Relaxed structures from a DFT study of the Si-terminated fluorite CoSi2(111) / 3 atomic planes of Ta-terminated rock-salt TaN(111) / Si-terminated fluorite CoSi2(111) junction

They can include metastable forms and reference structures, such as a clean host or a free molecule. Learned potentials proposed many of the starting structures, and made any amorphous part.

The stack (Co72N13Si144Ta26), relaxed in r2SCAN under constraints:
255
Lattice="11.2537 0 0 -5.6269 9.746 0 0 0 42" pbc="T T F"
Si 1.876 1.083 6.5
Si 5.627 1.083 6.5
Si 9.378 1.083 6.5
Si 0 4.332 6.5
Si 3.751 4.332 6.5
Si 7.502 4.332 6.5
Si -1.876 7.58 6.5
Si 1.876 7.58 6.5
Si 5.627 7.58 6.5
Co 0 0 7.272
Co 3.751 0 7.272
Co 7.502 0 7.272
Co -1.876 3.249 7.272
Co 1.876 3.249 7.272
Co 5.627 3.249 7.272
Co -3.751 6.497 7.272
Co 0 6.497 7.272
Co 3.751 6.497 7.272
Si 0 2.166 8.043
Si 3.751 2.166 8.043
Si 7.502 2.166 8.043
Si -1.876 5.414 8.043
Si 1.876 5.414 8.043
Si 5.627 5.414 8.043
Si -3.751 8.663 8.043
Si 0 8.663 8.043
Si 3.751 8.663 8.043
Si 0 0 9.574
Si 3.751 0 9.574
Si 7.502 0 9.574
Si -1.876 3.249 9.574
Si 1.876 3.249 9.574
Si 5.627 3.249 9.574
Si -3.751 6.497 9.574
Si 0 6.497 9.574
Si 3.751 6.497 9.574
Co 0 2.166 10.345
Co 3.751 2.166 10.345
Co 7.502 2.166 10.345
Co -1.876 5.414 10.345
Co 1.876 5.414 10.345
Co 5.627 5.414 10.345
Co -3.751 8.663 10.345
Co 0 8.663 10.345
Co 3.751 8.663 10.345
Si 1.876 1.083 11.117
Si 5.627 1.083 11.117
Si 9.378 1.083 11.117
Si 0 4.332 11.117
Si 3.751 4.332 11.117
Si 7.502 4.332 11.117
Si -1.876 7.58 11.117
Si 1.876 7.58 11.117
Si 5.627 7.58 11.117
Si -0.001 2.121 12.632
Si 3.789 2.183 12.635
Si 7.497 2.15 12.64
Si -1.908 5.414 12.639
Si 1.832 5.429 12.639
Si 5.642 5.425 12.643
Si -3.736 8.639 12.63
Si 0.007 8.679 12.64
Si 3.742 8.665 12.641
Co 1.94 1.043 13.397
Co -0.069 4.291 13.408
Co 3.746 4.382 13.392
Co -1.86 7.582 13.435
Co 5.633 7.589 13.421
Co 5.64 1.086 13.5
Co 9.363 1.066 13.477
Co 7.482 4.309 13.462
Co 1.861 7.6 13.466
Si 1.865 3.243 14.028
Si 0.028 0.022 14.159
Si 9.327 3.218 14.229
Si 5.58 3.264 14.212
Si -3.737 6.489 14.173
Si -0.001 6.454 14.168
Si 3.752 6.533 14.19
Si -1.833 9.716 14.242
Si 7.497 0 14.285
Si 1.948 1.08 15.621
Si -0.076 4.256 15.644
Si 3.677 4.389 15.619
Si 5.668 7.649 15.639
Si 5.616 1.094 15.75
Si 9.379 1.1 15.721
Si 7.456 4.289 15.714
Si -1.816 7.534 15.681
Si 1.871 7.562 15.708
Co 1.843 3.243 16.264
Co 0.148 0.052 16.519
Co -0.024 6.35 16.514
Co -3.713 6.494 16.508
Co 5.443 3.343 16.619
Co 3.749 6.643 16.627
Co 9.178 3.111 16.785
Co -1.676 9.655 16.812
Co 7.499 0.007 16.892
Si 5.563 5.514 16.902
Si -3.617 8.701 17.009
Si 3.921 8.835 17.024
Si 3.538 2.172 17.144
Si 0.057 2.312 17.136
Si 1.903 5.288 17.108
Si 7.178 2.21 17.244
Si -1.826 5.225 17.165
Si 0.119 8.365 17.18
Ta 7.226 4.667 18.625
Ta 5.97 7.546 18.582
Ta -2.141 7.168 18.721
Ta 3.924 5.277 18.971
Ta 1.872 3.165 19.058
Ta 2.763 0.285 19.215
Ta -0.195 0.907 19.176
Ta 4.941 2.414 19.223
Ta 0.799 6.146 19.243
Ta 3.005 8.297 19.199
Ta 0.071 9.323 19.408
Ta 8.124 1.781 19.482
Ta -1.144 3.815 19.501
N 7.331 6.5 19.814
N 4.438 6.989 20.058
N 5.337 4.176 20.232
N -4.586 9.249 20.194
N 9.399 0.238 20.302
N 8.156 3.845 20.253
N 2.211 4.889 20.394
N -0.932 5.826 20.425
N -1.649 8.611 20.357
N 3.172 2.03 20.491
N 0.351 2.511 20.514
N 1.269 7.903 20.478
N 6.332 1.337 20.613
Ta 5.811 5.931 21.394
Ta 2.776 6.674 21.446
Ta 5.005 8.637 21.366
Ta -3.294 7.951 21.474
Ta 2.001 9.657 21.487
Ta 6.699 3.164 21.598
Ta 0.54 4.311 21.605
Ta 4.521 0.785 21.697
Ta -0.392 7.448 21.744
Ta 1.566 1.102 21.757
Ta 9.959 1.82 21.775
Ta 3.53 3.723 21.753
Ta -2.271 4.989 22.062
Si 7.024 6.271 23.548
Si 8.639 2.857 23.64
Si -2.49 9.447 23.604
Si 5.182 9.564 23.638
Si 5.015 2.744 23.656
Si 1.474 2.875 23.666
Si 3.251 5.859 23.702
Si -0.434 5.96 23.754
Si 1.189 9.279 23.775
Co 5.04 7.262 23.971
Co -0.6 3.825 24.117
Co 6.883 4.072 24.108
Co -2.321 7.192 24.064
Co 8.766 0.699 24.171
Co 1.384 7.099 24.24
Co 5.037 0.655 24.449
Co 1.348 0.755 24.49
Co 3.286 3.869 24.513
Si -2.44 5.027 25.039
Si -0.588 1.773 25.138
Si 6.908 1.79 25.108
Si 5.104 5.095 25.12
Si -0.543 8.227 25.131
Si -4.284 8.289 25.071
Si 3.214 8.284 25.061
Si 1.354 4.938 25.153
Si 3.218 1.746 25.258
Si -2.412 7.18 26.546
Si 5.074 7.213 26.514
Si 8.807 0.684 26.564
Si -0.565 3.91 26.57
Si 6.936 3.959 26.559
Si 1.344 7.16 26.589
Si 1.328 0.696 26.729
Si 5.068 0.671 26.715
Si 3.212 3.92 26.751
Co -2.428 5.02 27.31
Co -4.294 8.226 27.338
Co 3.212 8.265 27.341
Co -0.593 1.762 27.397
Co 6.959 1.804 27.365
Co 1.289 5.001 27.393
Co 5.097 5.075 27.378
Co -0.536 8.225 27.386
Co 3.208 1.756 27.489
Si 1.292 2.845 28.18
Si 5.102 2.89 28.174
Si 8.818 2.877 28.161
Si -0.572 6.08 28.167
Si 3.185 6.112 28.162
Si 6.978 6.095 28.17
Si -2.425 9.301 28.171
Si 5.078 9.329 28.159
Si 1.342 9.354 28.152
Si -0.547 1.768 29.693
Si 3.205 1.768 29.693
Si 6.956 1.768 29.693
Si -2.422 5.016 29.693
Si 1.329 5.016 29.693
Si 5.08 5.016 29.693
Si -4.298 8.265 29.693
Si -0.547 8.265 29.693
Si 3.205 8.265 29.693
Co 1.329 2.851 30.465
Co 5.08 2.851 30.465
Co 8.831 2.851 30.465
Co -0.547 6.099 30.465
Co 3.205 6.099 30.465
Co 6.956 6.099 30.465
Co -2.422 9.348 30.465
Co 1.329 9.348 30.465
Co 5.08 9.348 30.465
Si 1.329 0.685 31.237
Si 5.08 0.685 31.237
Si 8.831 0.685 31.237
Si -0.547 3.934 31.237
Si 3.205 3.934 31.237
Si 6.956 3.934 31.237
Si -2.422 7.182 31.237
Si 1.329 7.182 31.237
Si 5.08 7.182 31.237
Si 1.329 2.851 32.767
Si 5.08 2.851 32.767
Si 8.831 2.851 32.767
Si -0.547 6.099 32.767
Si 3.205 6.099 32.767
Si 6.956 6.099 32.767
Si -2.422 9.348 32.767
Si 1.329 9.348 32.767
Si 5.08 9.348 32.767
Co 1.329 0.685 33.539
Co 5.08 0.685 33.539
Co 8.831 0.685 33.539
Co -0.547 3.934 33.539
Co 3.205 3.934 33.539
Co 6.956 3.934 33.539
Co -2.422 7.182 33.539
Co 1.329 7.182 33.539
Co 5.08 7.182 33.539
Si -0.547 1.768 34.311
Si 3.205 1.768 34.311
Si 6.956 1.768 34.311
Si -2.422 5.016 34.311
Si 1.329 5.016 34.311
Si 5.08 5.016 34.311
Si -4.298 8.265 34.311
Si -0.547 8.265 34.311
Si 3.205 8.265 34.311

The stack (Co73N13Si146Ta26), relaxed in r2SCAN under constraints:
258
Lattice="11.2537 0 0 -5.6269 9.746 0 0 0 42" pbc="T T F"
Si 1.876 1.083 6.5
Si 5.627 1.083 6.5
Si 9.378 1.083 6.5
Si 0 4.332 6.5
Si 3.751 4.332 6.5
Si 7.502 4.332 6.5
Si -1.876 7.58 6.5
Si 1.876 7.58 6.5
Si 5.627 7.58 6.5
Co 0 0 7.272
Co 3.751 0 7.272
Co 7.502 0 7.272
Co -1.876 3.249 7.272
Co 1.876 3.249 7.272
Co 5.627 3.249 7.272
Co -3.751 6.497 7.272
Co 0 6.497 7.272
Co 3.751 6.497 7.272
Si 0 2.166 8.043
Si 3.751 2.166 8.043
Si 7.502 2.166 8.043
Si -1.876 5.414 8.043
Si 1.876 5.414 8.043
Si 5.627 5.414 8.043
Si -3.751 8.663 8.043
Si 0 8.663 8.043
Si 3.751 8.663 8.043
Si 0 0 9.574
Si 3.751 0 9.574
Si 7.502 0 9.574
Si -1.876 3.249 9.574
Si 1.876 3.249 9.574
Si 5.627 3.249 9.574
Si -3.751 6.497 9.574
Si 0 6.497 9.574
Si 3.751 6.497 9.574
Co 0 2.166 10.345
Co 3.751 2.166 10.345
Co 7.502 2.166 10.345
Co -1.876 5.414 10.345
Co 1.876 5.414 10.345
Co 5.627 5.414 10.345
Co -3.751 8.663 10.345
Co 0 8.663 10.345
Co 3.751 8.663 10.345
Si 1.876 1.083 11.117
Si 5.627 1.083 11.117
Si 9.378 1.083 11.117
Si 0 4.332 11.117
Si 3.751 4.332 11.117
Si 7.502 4.332 11.117
Si -1.876 7.58 11.117
Si 1.876 7.58 11.117
Si 5.627 7.58 11.117
Si 3.747 2.148 12.639
Si 7.503 2.124 12.636
Si 0.032 2.186 12.636
Si -1.916 5.433 12.64
Si 1.891 5.43 12.642
Si 5.599 5.412 12.637
Si 3.766 8.645 12.633
Si -3.748 8.677 12.639
Si -0.016 8.665 12.64
Co 9.436 1.048 13.409
Co 3.737 4.307 13.447
Co 7.443 4.296 13.407
Co -0.003 4.389 13.394
Co 1.878 7.597 13.421
Co 5.639 7.576 13.438
Co 1.887 1.086 13.49
Co 5.611 1.064 13.476
Co -1.894 7.6 13.472
Si -1.877 3.249 14.039
Si 7.531 0.024 14.172
Si 5.587 3.218 14.219
Si 1.828 3.265 14.197
Si 0 6.54 14.197
Si 3.753 6.492 14.16
Si 7.501 6.461 14.177
Si -5.589 9.718 14.233
Si 3.742 0 14.289
Si 9.457 1.092 15.64
Si 7.467 4.257 15.636
Si -0.056 4.404 15.631
Si 1.897 7.645 15.648
Si 1.85 1.089 15.737
Si 5.634 1.088 15.717
Si 3.692 4.283 15.684
Si 5.681 7.546 15.677
Si -1.885 7.566 15.718
Co -1.876 3.254 16.285
Co 7.63 0.057 16.537
Co 7.464 6.35 16.541
Co 3.757 6.484 16.486
Co 1.726 3.349 16.587
Co 0.006 6.653 16.634
Co 5.455 3.11 16.78
Co -5.445 9.655 16.776
Co 3.739 0.008 16.883
Si 5.604 5.244 17.005
Si 1.825 5.502 16.965
Si 3.871 8.719 17.008
Si 7.596 2.301 17.142
Si -1.857 5.307 17.131
Si 0.154 8.853 17.103
Si -0.167 2.173 17.177
Si 3.441 2.207 17.183
Si -3.629 8.383 17.208
Ta 5.43 7.202 18.57
Ta 2.207 7.609 18.563
Ta 3.538 4.617 18.676
Ta 0.074 5.461 18.982
Ta 9.356 3.271 19.068
Ta 10.338 0.417 19.191
Ta 7.205 0.958 19.225
Ta 6.425 3.913 19.216
Ta 1.201 2.506 19.301
Ta -2.858 6.242 19.3
Ta -0.784 8.463 19.327
Ta 4.228 1.684 19.435
Ta -3.683 9.357 19.466
N 3.755 6.454 19.811
N 1.57 4.313 20.102
N 0.646 7.194 20.12
N 5.852 8.462 20.149
N 2.853 9.389 20.085
N 4.682 3.472 20.431
N 6.691 5.701 20.393
N -0.537 2.249 20.539
N 7.749 2.756 20.485
N -1.556 4.978 20.479
N 5.513 0.408 20.613
N 2.582 1.286 20.713
N -2.548 8.067 20.688
Ta 2.04 5.995 21.104
Ta 4.112 8.137 21.215
Ta 1.19 8.796 21.515
Ta 9.006 1.481 21.608
Ta 4.986 5.26 21.577
Ta -1.13 6.755 21.614
Ta 6.037 2.187 21.718
Ta 0.765 1.063 21.802
Ta 3.052 3.051 21.776
Ta -0.049 3.928 21.836
Ta -4.318 7.554 21.829
Ta 8.055 4.525 21.934
Ta -1.85 9.656 21.986
Co 0.745 6.54 23.287
Si 3.315 6.701 23.289
Si 5.303 9.013 23.316
Si 2.976 9.235 23.332
Si 2.043 4.713 23.409
Si 7.941 2.412 23.792
Si -1.465 5.451 23.82
Si 6.269 5.622 23.813
Si 4.347 2.346 23.858
Si 0.446 8.933 23.927
Si 0.465 2.392 23.954
Si -3.266 8.822 23.961
Co 4.144 4.63 24.276
Co 9.879 1.083 24.354
Co 2.406 1.298 24.368
Co -1.348 7.721 24.381
Co 6.116 1.362 24.647
Co 0.327 4.443 24.7
Co 7.986 4.461 24.683
Co 6.287 7.694 24.742
Co 2.23 7.818 24.871
Si 0.553 0.165 25.445
Si 4.245 0.19 25.36
Si -1.47 3.286 25.421
Si 2.363 3.419 25.431
Si 6.036 3.533 25.387
Si -3.138 6.612 25.449
Si 7.933 0.252 25.53
Si 0.423 6.614 25.529
Si 4.317 6.762 25.485
Si 4.204 4.568 26.81
Si 9.881 1.211 26.86
Si 2.389 1.274 26.864
Si -1.372 7.768 26.871
Si 6.096 1.309 26.951
Si 0.464 4.492 26.977
Si 7.989 4.503 26.966
Si 6.159 7.759 26.998
Si 2.375 7.785 27.073
Co 4.23 0.173 27.645
Co 0.514 0.209 27.681
Co 7.998 0.232 27.746
Co -1.399 3.352 27.705
Co 2.387 3.432 27.672
Co 6.048 3.479 27.675
Co -3.204 6.678 27.723
Co 0.47 6.679 27.747
Co 4.252 6.676 27.732
Si 4.229 2.332 28.489
Si 0.516 2.351 28.491
Si 7.932 2.386 28.497
Si -1.38 5.539 28.494
Si 2.364 5.585 28.496
Si 6.141 5.616 28.494
Si -3.251 8.854 28.492
Si 0.477 8.867 28.5
Si 4.262 8.862 28.494
Si 0.486 0.182 30.019
Si 4.237 0.182 30.019
Si 7.989 0.182 30.019
Si -1.389 3.431 30.019
Si 2.362 3.431 30.019
Si 6.113 3.431 30.019
Si -3.265 6.679 30.019
Si 0.486 6.679 30.019
Si 4.237 6.679 30.019
Co 0.486 2.348 30.79
Co 4.237 2.348 30.79
Co 7.989 2.348 30.79
Co -1.389 5.596 30.79
Co 2.362 5.596 30.79
Co 6.113 5.596 30.79
Co -3.265 8.845 30.79
Co 0.486 8.845 30.79
Co 4.237 8.845 30.79
Si 2.362 1.265 31.562
Si 6.113 1.265 31.562
Si 9.864 1.265 31.562
Si 0.486 4.513 31.562
Si 4.237 4.513 31.562
Si 7.989 4.513 31.562
Si -1.389 7.762 31.562
Si 2.362 7.762 31.562
Si 6.113 7.762 31.562
Si 0.486 2.348 33.092
Si 4.237 2.348 33.092
Si 7.989 2.348 33.092
Si -1.389 5.596 33.092
Si 2.362 5.596 33.092
Si 6.113 5.596 33.092
Si -3.265 8.845 33.092
Si 0.486 8.845 33.092
Si 4.237 8.845 33.092
Co 2.362 1.265 33.864
Co 6.113 1.265 33.864
Co 9.864 1.265 33.864
Co 0.486 4.513 33.864
Co 4.237 4.513 33.864
Co 7.989 4.513 33.864
Co -1.389 7.762 33.864
Co 2.362 7.762 33.864
Co 6.113 7.762 33.864
Si 0.486 0.182 34.636
Si 4.237 0.182 34.636
Si 7.989 0.182 34.636
Si -1.389 3.431 34.636
Si 2.362 3.431 34.636
Si 6.113 3.431 34.636
Si -3.265 6.679 34.636
Si 0.486 6.679 34.636
Si 4.237 6.679 34.636

The stack (Co72N13Si144Ta26), relaxed in r2SCAN under constraints:
255
Lattice="11.2537 0 0 -5.6269 9.746 0 0 0 42" pbc="T T F"
Si 3.133 0.974 6.5
Si 6.885 0.974 6.5
Si 10.636 0.974 6.5
Si 1.258 4.223 6.5
Si 5.009 4.223 6.5
Si 8.76 4.223 6.5
Si -0.618 7.471 6.5
Si 3.133 7.471 6.5
Si 6.885 7.471 6.5
Co -0.618 3.14 7.272
Co 3.133 3.14 7.272
Co 6.885 3.14 7.272
Co -2.493 6.388 7.272
Co 1.258 6.388 7.272
Co 5.009 6.388 7.272
Co -4.369 9.637 7.272
Co -0.618 9.637 7.272
Co 3.133 9.637 7.272
Si 1.258 2.057 8.043
Si 5.009 2.057 8.043
Si 8.76 2.057 8.043
Si -0.618 5.306 8.043
Si 3.133 5.306 8.043
Si 6.885 5.306 8.043
Si -2.493 8.554 8.043
Si 1.258 8.554 8.043
Si 5.009 8.554 8.043
Si -0.618 3.14 9.574
Si 3.133 3.14 9.574
Si 6.885 3.14 9.574
Si -2.493 6.388 9.574
Si 1.258 6.388 9.574
Si 5.009 6.388 9.574
Si -4.369 9.637 9.574
Si -0.618 9.637 9.574
Si 3.133 9.637 9.574
Co 1.258 2.057 10.345
Co 5.009 2.057 10.345
Co 8.76 2.057 10.345
Co -0.618 5.306 10.345
Co 3.133 5.306 10.345
Co 6.885 5.306 10.345
Co -2.493 8.554 10.345
Co 1.258 8.554 10.345
Co 5.009 8.554 10.345
Si 3.133 0.974 11.117
Si 6.885 0.974 11.117
Si 10.636 0.974 11.117
Si 1.258 4.223 11.117
Si 5.009 4.223 11.117
Si 8.76 4.223 11.117
Si -0.618 7.471 11.117
Si 3.133 7.471 11.117
Si 6.885 7.471 11.117
Si 1.234 2.029 12.645
Si 8.788 2.05 12.646
Si -0.605 5.265 12.633
Si -2.539 8.556 12.632
Si 1.28 8.584 12.633
Si 4.994 8.581 12.645
Si 4.992 2.065 12.653
Si 3.146 5.31 12.652
Si 6.879 5.285 12.652
Co -0.622 7.468 13.322
Co 3.095 0.962 13.445
Co 6.907 1.018 13.427
Co 1.282 4.172 13.426
Co 8.781 4.194 13.444
Co 3.139 7.501 13.447
Co 6.825 7.466 13.426
Co 10.632 0.97 13.524
Co 5.005 4.219 13.463
Si -2.502 6.403 14.074
Si 1.24 6.372 14.077
Si -0.605 9.628 14.076
Si -0.602 3.144 14.257
Si 3.158 3.116 14.259
Si 6.884 3.171 14.258
Si 4.973 6.37 14.261
Si -4.376 9.612 14.257
Si 3.112 9.646 14.258
Si -0.619 7.469 15.543
Si 3.173 0.917 15.699
Si 6.91 1.034 15.681
Si 1.296 4.165 15.679
Si -2.47 4.285 15.697
Si 3.063 7.457 15.7
Si 6.813 7.461 15.679
Si 10.634 0.97 15.788
Si 5.005 4.219 15.75
Co 1.182 6.339 16.321
Co -2.499 6.473 16.317
Co -0.545 9.595 16.32
Co 3.209 3.06 16.664
Co 6.91 3.244 16.66
Co 4.899 6.353 16.67
Co -0.491 3.164 16.767
Co -4.414 9.507 16.769
Co 3.044 9.732 16.768
Si 1.362 1.914 17.095
Si 8.824 2.217 17.093
Si 4.833 8.526 17.098
Si 5.163 1.877 17.177
Si 2.894 5.254 17.18
Si -0.702 5.47 17.157
Si 6.96 5.529 17.173
Si 1.149 8.399 17.157
Si -2.311 8.536 17.158
Ta 10.631 0.973 18.798
Ta 0.769 6.33 19.14
Ta -2.3 6.828 19.139
Ta -0.33 9.241 19.142
Ta 2.346 0.134 19.204
Ta 7.516 1.793 19.178
Ta 1.646 3.259 19.182
Ta -1.381 3.957 19.202
Ta 5.853 7.601 19.187
Ta 2.796 8.566 19.204
Ta 6.784 4.581 19.445
Ta 4.434 2.496 19.458
Ta 3.797 5.575 19.459
N 1.065 1.372 20.288
N 9.431 2.228 20.288
N 4.505 9.059 20.288
N 7.091 0.002 20.391
N 0.309 4.523 20.389
N -3.638 8.129 20.387
N 4.069 0.663 20.526
N -2.712 5.184 20.524
N 2.39 6.803 20.528
N -0.624 7.466 20.457
N 6.201 2.957 20.627
N 3.314 3.814 20.627
N 5.501 5.873 20.627
Ta 8.848 0.604 21.47
Ta -0.056 2.69 21.457
Ta -5.045 9.356 21.456
Ta 5.76 1.229 21.713
Ta 2.733 1.926 21.734
Ta 8.116 3.393 21.737
Ta 2.032 5.051 21.71
Ta 7.209 6.366 21.711
Ta 4.153 7.33 21.728
Ta -0.918 5.691 21.773
Ta 1.052 8.104 21.776
Ta -2.017 8.602 21.775
Ta 5.001 4.213 22.117
Si -0.784 3.308 23.738
Si 3.045 9.403 23.742
Si -4.143 9.678 23.735
Si 6.808 2.969 23.822
Si 3.017 3.272 23.82
Si 1.063 6.396 23.757
Si 5.173 6.406 23.817
Si -2.397 6.533 23.757
Si -0.546 9.462 23.758
Co 4.87 2.022 24.148
Co 6.961 5.2 24.147
Co 3.165 5.425 24.146
Co 5.106 8.579 24.245
Co 8.722 1.942 24.255
Co 1.17 2.126 24.252
Co -0.704 5.337 24.595
Co 1.251 8.459 24.598
Co -2.43 8.593 24.594
Si 4.998 4.215 25.127
Si 6.848 0.901 25.218
Si 3.083 1.021 25.236
Si 10.627 0.967 25.165
Si 8.722 4.152 25.234
Si 1.206 4.269 25.216
Si -4.312 7.474 25.215
Si 3.192 7.471 25.236
Si -0.629 7.463 25.372
Si 4.98 2.041 26.658
Si 8.748 2.015 26.657
Si 1.22 2.069 26.656
Si 3.127 5.32 26.658
Si 6.893 5.286 26.657
Si 5.032 8.562 26.654
Si -0.644 5.304 26.839
Si 1.254 8.529 26.841
Si -2.488 8.56 26.838
Co 5 4.216 27.391
Co 3.096 1.014 27.489
Co 6.851 0.992 27.471
Co 10.627 0.967 27.452
Co 1.283 4.224 27.47
Co 8.725 4.168 27.488
Co 6.866 7.431 27.468
Co 3.18 7.466 27.489
Co -0.626 7.464 27.593
Si -0.613 3.121 28.262
Si 6.844 3.136 28.27
Si 3.145 3.157 28.27
Si -2.529 6.347 28.282
Si 1.29 6.376 28.283
Si 5.012 6.351 28.27
Si -4.395 9.622 28.263
Si 3.126 9.647 28.263
Si -0.643 9.667 28.283
Si 3.12 0.963 29.798
Si 6.871 0.963 29.798
Si 10.623 0.963 29.798
Si 1.245 4.212 29.798
Si 4.996 4.212 29.798
Si 8.747 4.212 29.798
Si -0.631 7.461 29.798
Si 3.12 7.461 29.798
Si 6.871 7.461 29.798
Co -0.631 3.129 30.57
Co 3.12 3.129 30.57
Co 6.871 3.129 30.57
Co -2.507 6.378 30.57
Co 1.245 6.378 30.57
Co 4.996 6.378 30.57
Co -4.382 9.626 30.57
Co -0.631 9.626 30.57
Co 3.12 9.626 30.57
Si 1.245 2.046 31.341
Si 4.996 2.046 31.341
Si 8.747 2.046 31.341
Si -0.631 5.295 31.341
Si 3.12 5.295 31.341
Si 6.871 5.295 31.341
Si -2.507 8.543 31.341
Si 1.245 8.543 31.341
Si 4.996 8.543 31.341
Si -0.631 3.129 32.872
Si 3.12 3.129 32.872
Si 6.871 3.129 32.872
Si -2.507 6.378 32.872
Si 1.245 6.378 32.872
Si 4.996 6.378 32.872
Si -4.382 9.626 32.872
Si -0.631 9.626 32.872
Si 3.12 9.626 32.872
Co 1.245 2.046 33.643
Co 4.996 2.046 33.643
Co 8.747 2.046 33.643
Co -0.631 5.295 33.643
Co 3.12 5.295 33.643
Co 6.871 5.295 33.643
Co -2.507 8.543 33.643
Co 1.245 8.543 33.643
Co 4.996 8.543 33.643
Si 3.12 0.963 34.415
Si 6.871 0.963 34.415
Si 10.623 0.963 34.415
Si 1.245 4.212 34.415
Si 4.996 4.212 34.415
Si 8.747 4.212 34.415
Si -0.631 7.461 34.415
Si 3.12 7.461 34.415
Si 6.871 7.461 34.415

One of the parted halves (Co36N13Si72Ta26), relaxed in r2SCAN with the first 54 atoms held:
147
Lattice="11.2537 0 0 -5.6269 9.746 0 0 0 42" pbc="T T F"
Si 1.876 1.083 6.5
Si 5.627 1.083 6.5
Si 9.378 1.083 6.5
Si 0 4.332 6.5
Si 3.751 4.332 6.5
Si 7.502 4.332 6.5
Si -1.876 7.58 6.5
Si 1.876 7.58 6.5
Si 5.627 7.58 6.5
Co 0 0 7.272
Co 3.751 0 7.272
Co 7.502 0 7.272
Co -1.876 3.249 7.272
Co 1.876 3.249 7.272
Co 5.627 3.249 7.272
Co -3.751 6.497 7.272
Co 0 6.497 7.272
Co 3.751 6.497 7.272
Si 0 2.166 8.043
Si 3.751 2.166 8.043
Si 7.502 2.166 8.043
Si -1.876 5.414 8.043
Si 1.876 5.414 8.043
Si 5.627 5.414 8.043
Si -3.751 8.663 8.043
Si 0 8.663 8.043
Si 3.751 8.663 8.043
Si 0 0 9.574
Si 3.751 0 9.574
Si 7.502 0 9.574
Si -1.876 3.249 9.574
Si 1.876 3.249 9.574
Si 5.627 3.249 9.574
Si -3.751 6.497 9.574
Si 0 6.497 9.574
Si 3.751 6.497 9.574
Co 0 2.166 10.345
Co 3.751 2.166 10.345
Co 7.502 2.166 10.345
Co -1.876 5.414 10.345
Co 1.876 5.414 10.345
Co 5.627 5.414 10.345
Co -3.751 8.663 10.345
Co 0 8.663 10.345
Co 3.751 8.663 10.345
Si 1.876 1.083 11.117
Si 5.627 1.083 11.117
Si 9.378 1.083 11.117
Si 0 4.332 11.117
Si 3.751 4.332 11.117
Si 7.502 4.332 11.117
Si -1.876 7.58 11.117
Si 1.876 7.58 11.117
Si 5.627 7.58 11.117
Si -0.018 2.147 12.647
Si 3.75 2.114 12.637
Si -1.88 5.441 12.636
Si 1.828 5.41 12.631
Si 5.673 5.448 12.642
Si -0.024 8.642 12.643
Si -3.731 8.655 12.638
Si 7.523 2.171 12.651
Si 3.728 8.684 12.654
Co 3.758 4.322 13.302
Co 5.648 1.042 13.414
Co -0.058 4.321 13.444
Co 1.831 7.565 13.431
Co 5.644 7.639 13.437
Co 1.865 1.043 13.456
Co 9.371 1.089 13.513
Co 7.544 4.353 13.475
Co -1.882 7.58 13.487
Si 1.882 3.26 14.049
Si 3.758 6.485 14.042
Si 5.623 3.236 14.061
Si 3.764 0 14.236
Si -0.027 6.477 14.246
Si 7.487 6.517 14.249
Si 1.878 9.717 14.246
Si -0.018 0.031 14.297
Si 9.366 3.231 14.304
Si 3.799 4.327 15.529
Si 5.645 1.042 15.673
Si 1.894 1.125 15.705
Si -0.055 4.343 15.708
Si 7.499 4.325 15.738
Si 1.874 7.518 15.679
Si -1.89 7.585 15.749
Si 5.648 7.649 15.698
Si 9.337 1.093 15.795
Co 5.618 3.224 16.304
Co 1.924 3.343 16.275
Co 3.824 6.44 16.273
Co 1.894 9.651 16.643
Co 3.819 0.021 16.668
Co -0.088 6.407 16.711
Co -3.806 6.623 16.678
Co 11.18 0.117 16.874
Co 9.359 3.186 16.926
Si 3.748 2.305 17.079
Si 0.226 2.382 17.135
Si 5.574 5.311 17.118
Si 2.005 5.43 17.09
Si 3.779 8.41 17.124
Si 0.048 8.55 17.108
Si -3.73 8.831 17.137
Si 7.305 2.097 17.181
Si -2.07 5.416 17.188
Ta -1.895 7.694 18.74
Ta 5.933 0.31 19.136
Ta 5.181 3.289 19.068
Ta 2.049 3.819 19.128
Ta 4.028 6.23 19.065
Ta 2.903 0.944 19.159
Ta 1.112 6.951 19.161
Ta -0.961 4.701 19.293
Ta 7.158 5.529 19.276
Ta 6.257 8.453 19.276
Ta -0.244 1.684 19.419
Ta 3.308 9.329 19.353
Ta 8.117 2.569 19.477
N -1.47 9.372 20.218
N -0.685 6.592 20.268
N -3.478 7.316 20.287
N 1.507 8.708 20.328
N 1.196 0.459 20.397
N 3.373 2.764 20.362
N 5.356 4.977 20.407
N 2.473 5.622 20.367
N 4.46 7.901 20.447
N 6.32 2.103 20.495
N 0.391 3.421 20.495
N 8.505 4.358 20.49
N 9.309 1.282 20.735
Ta 4.559 1.482 21.515
Ta 0.718 5.28 21.509
Ta 5.907 6.743 21.516
Ta -0.216 8.274 21.513
Ta 7.533 0.69 21.634
Ta 3.714 4.482 21.635
Ta -2.28 6.064 21.583
Ta 2.8 7.506 21.612
Ta -3.164 8.951 21.561
Ta 5.081 9.692 21.646
Ta 1.604 2.185 21.658
Ta -1.407 3.077 21.703
Ta 6.743 3.804 21.678
